Relaxed structures: I-42d CuAlSe2(110) on Fd-3m Si(100)

2 cells of CuAlSe2(110) on 6 of Si(100), with [1-10] along [011]; the film is strained by +4.6% and −2.6% in the plane and −1.5% along its normal. The learned potential PET-MAD placed the film on the substrate, for up to three pairs of terminations. DFT then relaxed up to 6 Å on each side of the interface, with the rest of the substrate held and the rest of the film rigid, and the same atoms of each slab alone.

The interface (24 Al, 24 Cu, 12 H, 48 Se and 102 Si atoms), relaxed in r2SCAN+rVV10:
210
Lattice="7.6806 0 0 0 11.5209 0 0 0 60.48" pbc="T T F"
H 1.923 1.66 6.872
H 5.763 1.66 6.872
H 1.923 5.5 6.872
H 5.763 5.5 6.872
H 1.923 9.34 6.872
H 5.763 9.34 6.872
H 1.915 3.691 8.021
H 5.755 3.691 8.021
H 1.915 7.531 8.021
H 5.755 7.531 8.021
H 1.915 11.371 8.021
H 5.755 11.371 8.021
Si 1.92 2.223 8.245
Si 5.76 2.223 8.245
Si 1.92 6.063 8.245
Si 5.76 6.063 8.245
Si 1.92 9.904 8.245
Si 5.76 9.904 8.245
Si 3.839 1.896 9.536
Si 7.679 1.896 9.536
Si 3.839 5.736 9.536
Si 7.679 5.736 9.536
Si 3.839 9.576 9.536
Si 7.679 9.576 9.536
Si 0 3.818 10.893
Si 3.841 3.818 10.893
Si 0 7.658 10.893
Si 3.841 7.658 10.893
Si 0 11.498 10.893
Si 3.841 11.498 10.893
Si 1.92 0.002 12.249
Si 5.76 0.002 12.249
Si 1.92 3.842 12.249
Si 5.76 3.842 12.249
Si 1.92 7.683 12.249
Si 5.76 7.683 12.249
Si 1.92 1.92 13.604
Si 5.76 1.92 13.604
Si 1.92 5.76 13.604
Si 5.76 5.76 13.604
Si 1.92 9.601 13.604
Si 5.76 9.601 13.604
Si 0 1.92 14.961
Si 3.84 1.92 14.961
Si 0 5.76 14.961
Si 3.84 5.76 14.961
Si 0 9.601 14.961
Si 3.84 9.601 14.961
Si 0 0 16.319
Si 3.84 0 16.319
Si 0 3.84 16.319
Si 3.84 3.84 16.319
Si 0 7.681 16.319
Si 3.84 7.681 16.319
Si 1.92 0 17.677
Si 5.76 0 17.677
Si 1.92 3.84 17.677
Si 5.76 3.84 17.677
Si 1.92 7.681 17.677
Si 5.76 7.681 17.677
Si 1.92 1.92 19.035
Si 5.76 1.92 19.035
Si 1.92 5.76 19.035
Si 5.76 5.76 19.035
Si 1.92 9.601 19.035
Si 5.76 9.601 19.035
Si 0 1.92 20.392
Si 3.84 1.92 20.392
Si 0 5.76 20.392
Si 3.84 5.76 20.392
Si 0 9.601 20.392
Si 3.84 9.601 20.392
Si 0 0 21.75
Si 3.84 0 21.75
Si 0 3.84 21.75
Si 3.84 3.84 21.75
Si 0 7.681 21.75
Si 3.84 7.681 21.75
Si 1.92 0 23.108
Si 5.76 0 23.108
Si 1.92 3.84 23.108
Si 5.76 3.84 23.108
Si 1.92 7.681 23.108
Si 5.76 7.681 23.108
Si 1.92 1.92 24.466
Si 5.76 1.92 24.466
Si 1.92 5.76 24.466
Si 5.76 5.76 24.466
Si 1.92 9.601 24.466
Si 5.76 9.601 24.466
Si 3.825 9.568 25.748
Si 3.84 1.929 25.762
Si 3.837 5.744 25.807
Si 0.002 1.93 25.889
Si 0.003 5.736 25.906
Si 0.012 9.597 25.871
Si 3.844 11.493 27.004
Si 3.891 3.814 27.133
Si 3.785 7.688 27.128
Si 7.634 7.683 27.288
Si 7.66 11.511 27.253
Si 0.067 3.824 27.353
Si 2.017 0.021 28.446
Si 5.637 0.046 28.48
Si 5.726 3.855 28.59
Si 1.916 7.575 28.62
Si 5.626 7.789 28.578
Si 2.102 3.739 28.673
Si 2.456 9.589 29.655
Si 2.827 1.767 29.839
Si 5.251 1.903 29.835
Si 2.746 5.688 29.837
Si 5.211 5.868 29.786
Si 4.863 9.724 29.765
Se 0.546 4.246 31.655
Se 1.229 10.164 31.677
Cu 5.939 1.121 31.83
Al 3.012 0.44 31.914
Al 6.311 5.643 31.942
Se 5.001 10.376 32.038
Cu 2.438 5.421 32.201
Se 4.469 4.135 32.253
Al 0.956 8.678 33.65
Cu 0.951 3.194 33.73
Se 6.657 7.295 33.712
Se 2.854 7.232 33.789
Cu 4.751 8.745 33.793
Se 6.722 1.632 34.01
Se 2.711 1.488 34.059
Al 4.661 2.861 34.183
Cu 6.709 5.938 35.712
Se 0.861 10.027 35.69
Al 6.687 0.03 35.813
Se 0.914 4.434 35.817
Al 2.835 5.861 35.806
Se 4.731 10.129 35.798
Se 4.785 4.482 35.933
Cu 2.748 11.475 35.906
Se 6.669 1.501 37.749
Al 0.905 2.954 37.75
Cu 4.747 2.952 37.746
Se 2.829 7.261 37.749
Cu 0.907 8.713 37.746
Al 4.746 8.715 37.75
Se 2.822 1.503 37.754
Se 6.662 7.263 37.754
Al 2.825 0.074 39.694
Cu 6.668 0.073 39.693
Se 0.903 4.384 39.689
Se 4.75 4.38 39.694
Cu 2.828 5.834 39.693
Al 6.666 5.835 39.694
Se 0.91 10.14 39.694
Se 4.743 10.144 39.689
Se 2.829 1.501 41.633
Se 6.662 1.503 41.638
Cu 0.907 2.952 41.63
Al 4.746 2.954 41.633
Se 2.822 7.263 41.638
Se 6.669 7.261 41.633
Al 0.905 8.715 41.633
Cu 4.747 8.713 41.63
Cu 2.828 0.073 43.576
Al 6.666 0.074 43.577
Se 0.91 4.38 43.578
Se 4.743 4.384 43.573
Al 2.825 5.835 43.577
Cu 6.668 5.834 43.576
Se 0.903 10.144 43.573
Se 4.75 10.14 43.578
Se 2.822 1.503 45.522
Se 6.669 1.501 45.517
Al 0.905 2.954 45.517
Cu 4.747 2.952 45.514
Se 2.829 7.261 45.517
Se 6.662 7.263 45.522
Cu 0.907 8.713 45.514
Al 4.746 8.715 45.517
Al 2.825 0.074 47.461
Cu 6.668 0.073 47.46
Se 0.903 4.384 47.456
Se 4.75 4.38 47.461
Cu 2.828 5.834 47.46
Al 6.666 5.835 47.461
Se 0.91 10.14 47.461
Se 4.743 10.144 47.456
Se 6.667 1.503 49.38
Se 2.839 1.555 49.377
Al 4.782 2.985 49.411
Se 2.827 7.263 49.38
Se 6.679 7.316 49.377
Al 0.942 8.745 49.411
Cu 0.889 2.987 49.509
Cu 4.729 8.748 49.509
Al 6.626 0.056 51.332
Se 4.788 4.481 51.286
Al 2.785 5.816 51.332
Se 0.948 10.242 51.286
Se 0.791 4.498 51.38
Se 4.631 10.258 51.38
Cu 2.731 0.468 51.535
Cu 6.571 6.229 51.535
Al 1.059 2.456 52.568
Cu 4.668 2.562 52.624
Al 4.899 8.217 52.568
Cu 0.828 8.323 52.624
Se 6.701 1.459 53.235
Se 2.861 7.22 53.235
Se 2.859 1.54 53.64
Se 6.699 7.3 53.64

The strained slab of I-42d CuAlSe2(110) alone (24 Al, 24 Cu and 48 Se atoms), relaxed in r2SCAN+rVV10:
96
Lattice="7.6806 0 0 0 11.5209 0 0 0 35.84" pbc="T T F"
Se 0.915 4.352 6.874
Se 4.755 10.113 6.874
Se 4.766 4.295 7.267
Se 0.925 10.056 7.267
Cu 2.729 5.382 7.878
Cu 6.568 11.144 7.877
Al 6.808 5.277 7.967
Al 2.967 11.038 7.966
Cu 0.788 3.282 8.982
Cu 4.627 9.043 8.981
Se 2.691 1.568 9.143
Se 6.53 7.329 9.142
Se 6.685 1.544 9.225
Al 4.686 2.893 9.177
Se 2.844 7.304 9.224
Al 0.845 8.654 9.177
Cu 2.784 0.058 11.016
Cu 6.625 5.819 11.015
Al 6.679 0.051 11.11
Se 4.727 4.326 11.14
Se 0.896 4.378 11.139
Al 2.839 5.812 11.11
Se 0.887 10.087 11.14
Se 4.736 10.138 11.139
Se 2.801 1.449 13.069
Se 6.648 1.447 13.064
Al 0.884 2.901 13.064
Cu 4.726 2.899 13.061
Se 2.808 7.208 13.064
Se 6.641 7.21 13.069
Cu 0.885 8.659 13.061
Al 4.725 8.662 13.064
Al 2.804 0.021 15.008
Cu 6.647 0.02 15.007
Se 0.882 4.33 15.004
Se 4.729 4.327 15.008
Cu 2.807 5.78 15.007
Al 6.645 5.781 15.008
Se 0.889 10.087 15.008
Se 4.722 10.091 15.004
Se 2.808 1.447 16.947
Cu 0.885 2.899 16.944
Al 4.725 2.901 16.948
Se 6.648 7.208 16.947
Al 0.884 8.662 16.948
Cu 4.726 8.659 16.944
Se 6.641 1.449 16.952
Se 2.801 7.21 16.952
Cu 2.807 0.02 18.891
Al 6.645 0.021 18.892
Se 0.889 4.327 18.892
Se 4.722 4.33 18.887
Al 2.804 5.781 18.892
Cu 6.647 5.78 18.891
Se 0.882 10.091 18.887
Se 4.729 10.087 18.892
Se 2.801 1.449 20.836
Se 6.648 1.447 20.831
Al 0.884 2.901 20.832
Cu 4.726 2.899 20.828
Se 2.808 7.208 20.831
Se 6.641 7.21 20.836
Cu 0.885 8.659 20.828
Al 4.725 8.662 20.832
Al 2.804 0.021 22.775
Cu 6.647 0.02 22.774
Se 0.882 4.33 22.771
Se 4.729 4.327 22.776
Cu 2.807 5.78 22.774
Al 6.645 5.781 22.775
Se 0.889 10.087 22.776
Se 4.722 10.091 22.771
Se 6.646 1.449 24.694
Se 2.818 1.502 24.692
Al 4.761 2.931 24.726
Se 2.805 7.21 24.694
Se 6.658 7.262 24.692
Al 0.921 8.692 24.726
Cu 0.868 2.934 24.824
Cu 4.708 8.694 24.824
Al 6.604 0.002 26.646
Se 4.767 4.428 26.601
Al 2.764 5.763 26.646
Se 0.927 10.188 26.601
Se 0.77 4.444 26.694
Se 4.61 10.205 26.694
Cu 2.71 0.415 26.849
Cu 6.55 6.176 26.849
Al 1.038 2.403 27.883
Cu 4.647 2.509 27.939
Al 4.878 8.163 27.883
Cu 0.807 8.269 27.939
Se 6.68 1.406 28.55
Se 2.84 7.166 28.55
Se 2.837 1.487 28.954
Se 6.678 7.247 28.954
